Relaxed structures: amorphous Si61Al24La15 oxide

A learned potential made each cell by melting and quenching, and DFT then relaxed it at 0 K.

A cell of the glass, with its volume free (Al9La5O65Si22), relaxed in r2SCAN+rVV10:
101
Lattice="11.2434 0 0 0 11.2434 0 0 0 11.2434" pbc="T T T"
Al 10.252 10.973 0.003
O 9.032 2.403 0.182
O 4.013 0.574 0.271
Si 7.811 1.353 0.388
Si 5.596 8.654 0.511
Si 6.011 5.892 0.638
O 11.114 8.034 0.732
O 1.831 5.119 0.768
O 6.691 9.827 0.787
O 9.039 6.399 0.891
Al 2.903 6.479 0.853
O 0.487 10.734 0.91
O 8.774 0.068 1.086
O 4.208 9.177 1.145
O 3.85 2.815 1.443
O 6.432 4.615 1.377
O 6.139 7.356 1.362
O 6.692 1.669 1.524
Si 9.883 7.507 1.663
Si 7.968 10.024 1.779
O 8.988 8.842 1.923
O 1.744 1.491 2.17
Si 1.044 0.037 2.35
Al 6.823 3.268 2.366
O 2.848 7.043 2.51
La 4.901 11.02 2.491
O 2.267 10.231 2.613
Si 2.895 2.492 2.733
O 8.463 3.101 2.849
O 10.549 7.186 3.107
O 7.223 10.39 3.144
Al 2.738 8.647 3.299
O 11.046 0.175 3.351
O 2.379 3.749 3.526
O 3.74 1.513 3.83
O 5.823 3.588 3.752
O 4.263 9.049 4.069
Si 8.995 3.409 4.319
O 1.356 8.225 4.361
O 9.296 4.966 4.502
La 1.92 5.644 4.456
Si 11.033 7.842 4.535
O 10.358 2.532 4.605
Si 10.425 0.895 4.705
O 5.748 0.338 4.847
Al 7.401 10.978 4.8
O 8.9 0.466 4.882
O 9.995 8.977 5.038
Si 4.492 1.28 5.301
Si 6.239 3.552 5.303
O 7.768 3.03 5.397
O 11.053 6.6 5.609
O 0.118 0.457 5.918
La 5.353 8.241 5.898
O 7.482 9.578 5.86
O 5.1 2.59 5.981
Al 9.438 5.824 5.985
O 3.598 5.95 5.993
O 5.981 4.936 6.151
O 8.383 7.224 6.215
Si 8.86 8.76 6.212
O 3.497 0.532 6.322
Si 4.655 5.301 7.042
O 9.218 4.709 7.253
O 4.603 9.619 7.365
O 1.918 2.871 7.616
O 9.536 9.274 7.605
Si 4.068 11.092 7.744
La 0.736 1.038 7.884
O 5.128 6.584 7.963
O 4.171 4.171 8.096
O 7.281 3.005 8.28
O 5.179 0.823 8.351
Si 8.697 3.756 8.408
O 9.885 2.589 8.687
Si 2.8 3.56 8.747
O 2.717 10.968 8.689
Si 9.778 8.761 9.129
Al 6.292 1.878 9.188
O 2.028 4.836 9.391
O 8.995 7.409 9.403
O 0.201 8.536 9.375
Al 5.32 6.804 9.641
O 8.872 4.502 9.842
O 2.938 2.538 10.043
O 7.318 0.864 10.214
O 10.892 1.003 10.249
O 5.309 8.447 10.185
O 9.456 9.878 10.218
Si 10.205 2.503 10.303
O 0.026 6.045 10.319
O 6.78 6.104 10.422
Al 8.644 6.081 10.449
O 5.426 2.727 10.479
Si 0.569 7.534 10.607
Si 1.022 4.791 10.667
O 0.146 3.466 10.797
La 2.635 10.132 10.827
O 2.176 7.647 10.903
Si 4.098 2.18 11.165
O 4.461 6.049 11.2

A cell of the glass, with its volume free (Al9La5O65Si22), relaxed in r2SCAN+rVV10:
101
Lattice="11.203 0 0 0 11.203 0 0 0 11.203" pbc="T T T"
O 5.351 5.471 0.029
Al 0.56 6.022 0.026
O 2.147 4.506 0.164
O 5.706 8.24 0.219
O 4.117 10.149 0.22
O 10.776 1.561 0.448
O 7.949 6.313 0.473
Si 9.226 7.351 0.626
O 8.558 8.813 0.717
O 6.911 10.851 0.722
Al 5.541 3.844 0.839
Si 8.444 10.423 0.847
Si 1.088 1.114 0.932
Al 6.272 6.742 0.889
La 8.868 3.904 0.982
Al 5.602 9.802 1.083
O 4.069 3.066 1.178
Si 2.605 3.62 1.467
O 1.03 6.863 1.52
O 1.553 2.438 1.719
O 1.209 11.049 1.867
O 6.643 4.243 2.115
O 9.75 6.974 2.135
O 9.067 11.035 2.191
O 5.754 6.76 2.594
Si 0.043 7.373 2.709
O 2.511 4.525 2.806
O 5.587 9.434 2.769
O 11.125 8.968 3.112
O 9.213 4.302 3.204
Al 1.24 10.118 3.296
Si 5.675 8.067 3.562
O 2.504 9.181 3.934
La 6.96 5.04 4.121
O 0.308 6.612 4.105
O 10.492 2.092 4.197
Si 2.685 4 4.33
O 7.145 7.828 4.345
La 9.485 10.761 4.366
O 1.958 2.546 4.524
Si 9.755 3.541 4.505
O 4.281 3.755 4.539
O 0.719 0.078 4.581
O 4.613 7.997 4.799
O 5.721 1.57 5.027
Si 0.706 1.657 4.982
Si 3.5 9.167 5.166
O 4.27 10.602 5.178
O 8.395 3.291 5.328
O 10.831 4.404 5.311
O 2.104 5.117 5.337
O 6.882 10.235 5.295
Si 0.581 5.734 5.42
Si 5.634 0.072 5.639
Si 7.434 8.711 5.7
Si 5.001 2.889 5.751
O 8.994 8.972 5.949
O 6.176 3.928 6.125
O 0.431 1.919 6.56
O 9.43 0.482 6.715
O 2.866 9 6.652
O 0.225 6.402 6.817
O 3.94 2.5 6.861
O 6.737 7.894 6.909
Al 7.817 3.698 6.987
O 8.079 5.492 7.085
O 5.742 0.288 7.212
Si 10.258 1.691 7.421
O 2.29 0.266 7.618
O 9.536 3.132 7.658
Si 2.128 9.876 7.837
Si 7.377 6.739 7.895
O 0.581 9.437 7.959
Al 2.971 1.796 8.103
La 9.679 9.591 8.249
O 7.024 3.19 8.446
La 10.297 5.527 8.517
O 8.636 7.413 8.654
Si 5.582 0.064 8.779
O 6.194 6.133 8.822
O 10.65 1.012 8.902
O 2.004 3.038 8.944
O 5.553 9.72 9.116
O 4.216 0.911 9.278
O 3.894 4.664 9.274
O 2.871 9.625 9.312
O 6.88 0.759 9.438
O 1.291 5.689 9.52
Si 7.227 2.301 9.723
Si 2.327 4.426 9.682
Si 4.842 5.903 9.684
O 3.945 7.202 9.718
Al 4.444 8.794 10.117
Si 9.948 1.126 10.349
O 8.8 2.262 10.26
Al 3.158 11.074 10.321
O 9.294 10.866 10.649
O 10.425 7.25 10.732
O 1.882 0.867 10.772
O 6.587 2.955 11.026
O 10.533 4.731 11.061

A cell of the glass, with its volume free (Al9La5O65Si22), relaxed in r2SCAN+rVV10:
101
Lattice="11.1347 0 0 0 11.1347 0 0 0 11.1347" pbc="T T T"
O 1.104 1.069 0.028
O 1.375 7.162 0.085
O 6.304 7.148 0.243
O 4.596 10.391 0.288
O 8.525 5.058 0.396
Si 7.342 8.357 0.651
Al 0.471 10.733 0.825
O 6.701 0.674 0.963
O 3.06 2.552 1.155
Al 7.664 3.791 1.325
Si 5.655 10.671 1.446
O 8.827 2.537 1.51
Si 1.257 6.32 1.451
O 8.577 7.742 1.533
O 10.126 0.135 1.592
O 2.361 5.128 1.72
O 10.907 5.82 1.715
O 6.609 9.342 1.77
O 1.608 9.924 1.823
O 6.08 3.45 1.975
Al 9.283 6.189 2.144
Si 2.646 3.625 2.282
Si 9.349 1.311 2.385
O 7.981 5.054 2.787
O 1.659 7.362 2.785
O 5.039 0.029 2.861
Si 1.214 9.012 3.041
O 1.332 3.128 3.054
O 8.119 0.63 3.22
Si 5.448 3.397 3.409
O 3.825 3.541 3.432
O 10.277 1.905 3.583
O 10.841 9.077 3.555
La 8.515 9.241 3.645
O 9.514 6.736 3.902
O 6.592 7.114 3.869
Si 0.595 2.212 4.141
Si 7.196 5.582 4.123
O 4.831 9.06 4.248
O 5.879 4.676 4.372
O 2.087 9.093 4.431
Si 5.1 10.644 4.401
O 5.922 2.237 4.451
O 3.961 6.677 4.547
Al 2.385 7.328 4.523
O 1.379 0.852 4.587
Al 7.308 1.183 4.665
Si 5.265 7.598 4.709
O 6.6 10.727 5.055
O 9.6 10.673 5.195
O 4.119 0.331 5.359
O 0.401 3.149 5.498
O 7.981 5.578 5.541
Si 9.264 6.605 5.523
O 1.324 7.008 5.846
Al 2.507 0.472 5.872
O 8.996 8.162 5.918
O 8.299 1.676 6.019
La 0.095 9.275 6.011
O 5.762 7.665 6.273
Si 9.345 0.543 6.407
La 4.503 3.417 6.524
O 10.321 6.006 6.61
O 10.913 0.97 6.86
O 2.291 1.973 6.866
Si 0.693 2.386 6.886
O 2.153 10.271 7.006
Si 0.643 6.449 7.239
O 4.516 5.49 7.256
Si 4.797 7.031 7.449
O 3.475 7.975 7.421
O 9.011 10.771 7.725
O 1.461 5.255 7.91
O 5.967 2.99 8.071
Si 3.104 9.429 8.071
O 0.466 7.756 8.249
O 0.143 2.92 8.286
La 7.025 9.687 8.338
O 4.489 10.234 8.376
O 5.694 7.449 8.786
O 8.285 4.057 9.029
Al 0.734 4.325 9.2
Si 6.714 3.697 9.283
La 10.552 0.65 9.391
O 6.185 0.507 9.541
O 8.097 6.573 9.482
O 2.387 9.26 9.474
O 5.939 5.043 9.789
O 10.533 5.283 9.754
Al 4.476 0.076 9.886
O 3.387 1.408 9.896
Si 6.504 6.542 9.895
Si 8.967 5.235 9.952
Al 0.978 8.341 9.957
O 8.645 1.018 10.216
O 1.747 3.51 10.307
O 7.618 9.177 10.429
O 0.012 9.733 10.548
Si 7.142 1.213 10.657
O 6.802 2.832 10.693
Si 2.34 2.135 10.883

A cell of the glass, with its volume free (Al8La6O65Si22), relaxed in r2SCAN+rVV10:
101
Lattice="11.2081 0 0 0 11.2081 0 0 0 11.2081" pbc="T T T"
Si 11.106 1.683 0.015
O 10.366 0.194 0.123
O 2.907 3.48 0.323
O 4.762 7.015 0.346
Si 3.303 7.816 0.363
O 8.966 6.075 0.537
O 7.573 3.857 0.608
O 3.32 0.001 0.814
O 0.213 5.274 0.768
La 5.002 4.516 0.956
O 7.372 10.253 1.205
O 0.812 2.101 1.306
Si 10.124 5.754 1.635
Si 2.172 2.954 1.654
O 2.983 8.33 1.807
O 7.776 1.671 2.016
Si 3.861 0.51 2.248
Si 7.139 0.23 2.297
Al 8.026 3.373 2.337
O 3.317 2.021 2.414
O 5.486 0.452 2.472
O 10.477 7.055 2.522
O 2.109 4.248 2.577
O 9.518 4.489 2.581
O 6.6 4.356 2.887
Al 2.584 9.154 3.268
La 9.796 9.569 3.448
O 3.31 10.738 3.385
O 10.673 0.382 3.458
O 0.925 8.832 3.583
O 7.644 10.726 3.672
O 4.94 6.181 3.845
Al 0.451 7.12 3.962
O 0.263 2.958 4.145
Al 1.708 4.603 4.206
Si 6.226 5.203 4.206
O 2.255 6.436 4.235
Al 10.12 4.164 4.341
O 8.623 2.978 4.405
O 0.136 5.403 4.385
Si 0.101 1.4 4.485
O 3.735 8.489 4.465
Si 3.737 6.908 4.734
O 7.539 5.964 4.806
La 5.576 10.092 4.764
O 1.503 0.853 5.072
O 10.478 7.765 5.136
O 2.936 4.079 5.29
O 5.663 4.236 5.338
O 6.614 8.274 5.489
O 10.211 1.372 5.878
O 4.571 2.105 5.904
Si 8.977 2.65 5.981
Si 4.294 3.676 5.982
Si 7.319 6.994 6.099
O 9.934 3.962 6.21
O 9.641 9.867 6.196
O 3.987 6.687 6.333
Si 9.94 8.281 6.542
O 6.113 0.002 6.592
Si 2.084 0.836 6.578
O 3.507 0.042 6.694
O 8.662 7.368 6.913
Si 4.897 0.926 6.995
Al 10.394 11.185 7.019
O 6.436 6.152 7.176
O 8.194 2.302 7.311
O 1.996 2.223 7.37
O 0.966 11.072 7.364
O 4.36 4.417 7.509
Si 4.869 6.004 7.51
O 10.927 8.264 7.816
O 5.069 1.68 8.388
La 10.558 3.562 8.639
O 10.103 0.3 8.692
O 4.718 6.682 8.976
Al 1.281 11.166 9.168
La 3.186 2.868 9.327
O 2.999 0.169 9.435
O 8.587 4.507 9.432
Si 10.985 8.501 9.43
La 7.047 2.262 9.495
O 1.143 4.741 9.531
O 0.897 9.592 9.765
O 0.917 1.545 9.927
O 7.945 -0.001 10.022
O 9.591 9.199 9.966
Si 9.508 10.828 10.049
O 11.165 7.059 10.099
O 6.511 8.501 10.108
Si 5.726 7.136 10.2
O 5.28 3.4 10.357
O 6.672 5.876 10.548
O 3.573 9.03 10.53
O 5.389 11.03 10.508
Si 3.841 10.64 10.586
O 9.986 2.712 10.737
Si 0.947 5.889 10.653
Si 8.066 5.071 10.841
Al 6.802 10.077 10.769
O 2.328 6.636 11.049

A cell of the glass, with its volume free (Al9La5O65Si22), relaxed in r2SCAN+rVV10:
101
Lattice="11.2449 0 0 0 11.2449 0 0 0 11.2449" pbc="T T T"
O 7.59 4.162 0.139
O 10.788 10.888 0.063
O 2.893 5.662 0.236
O 3.633 3.135 0.314
O 4.175 7.998 0.341
O 2.914 11.166 0.282
Si 9.755 9.791 0.695
O 0.05 2.833 0.811
O 6.951 1.338 1.105
La 0.537 5.164 1.11
Si 3.28 6.994 1.162
Al 7.88 5.597 1.324
O 10.501 8.607 1.465
O 1.783 7.38 1.723
O 8.904 10.712 1.764
Si 3.236 2.838 1.879
Al 2.852 11.068 1.957
Si 7.736 0.518 2.203
O 2.336 1.531 2.212
O 9.322 5.165 2.209
O 6.611 6.211 2.222
La 0.006 1.039 2.413
O 2.424 4.147 2.397
Al 0.722 8.667 2.424
O 1.338 10.289 2.476
O 4.061 6.646 2.601
O 4.623 2.567 2.656
O 4.148 10.541 2.938
O 8.685 1.593 3.086
Si 5.604 7.02 3.138
O 5.893 8.596 3.108
O 6.76 11.045 3.228
O 0.29 5.019 3.442
Si 5.507 10.09 3.608
Si 9.95 5.084 3.689
O 6.713 3.258 3.835
O 0.319 8.139 4.033
Si 8.136 2.647 4.21
Si 5.152 2.833 4.162
O 9.323 3.759 4.416
La 2.657 5.346 4.392
O 0.393 1.765 4.493
O 9.647 6.345 4.654
O 5.571 6.534 4.674
O 4.262 3.974 4.839
O 5.131 1.515 5.101
Si 10.797 7.385 5.191
O 5.438 10.17 5.239
O 8.034 1.975 5.666
O 0.698 6.434 5.913
O 8.5 10.26 5.942
Si 0.59 1.354 6.016
O 7.462 5.136 6.014
Si 5.069 0.25 6.104
Si 6.487 6.41 6.051
O 7.381 7.792 6.165
O 1.117 11.045 6.168
O 10.041 8.221 6.345
Al 8.746 0.62 6.475
Si 8.531 8.807 6.63
O 3.615 0.037 6.723
O 10.372 1.233 6.758
O 1.478 2.341 6.954
La 8.941 3.942 7.054
O 2.654 5.386 7.136
O 5.411 6.325 7.217
Si 2.261 10.628 7.238
O 6.078 0.498 7.342
Si 1.098 5.817 7.371
O 2.193 8.994 7.36
O 0.126 4.556 7.683
Al 4.098 5.802 8.133
O 8.433 0.835 8.196
O 8.508 9.034 8.261
Al 1.069 3.182 8.417
O 0.992 6.938 8.52
O 1.792 0.009 8.693
Si 6.876 0.709 8.735
Si 2.111 8.115 8.748
O 8.122 4.978 8.804
O 3.546 7.302 8.984
La 10.59 11.092 9.094
O 4.134 9.84 9.318
O 11.161 2.219 9.372
O 4.409 4.717 9.455
O 6.524 2.022 9.574
Si 7.598 9.169 9.634
O 1.902 3.982 9.743
O 6.902 10.636 9.666
O 6.449 8.088 9.821
Al 4.735 8.378 9.96
O 1.606 8.994 9.985
Al 2.707 10.443 10.054
Si 8.568 5.074 10.298
Si 3.29 4.326 10.515
O 10.098 4.403 10.469
Si 10.408 2.788 10.706
O 8.816 9.282 10.722
O 9.063 1.945 10.797
Al 7.363 2.382 11.052
O 8.571 6.413 11.171
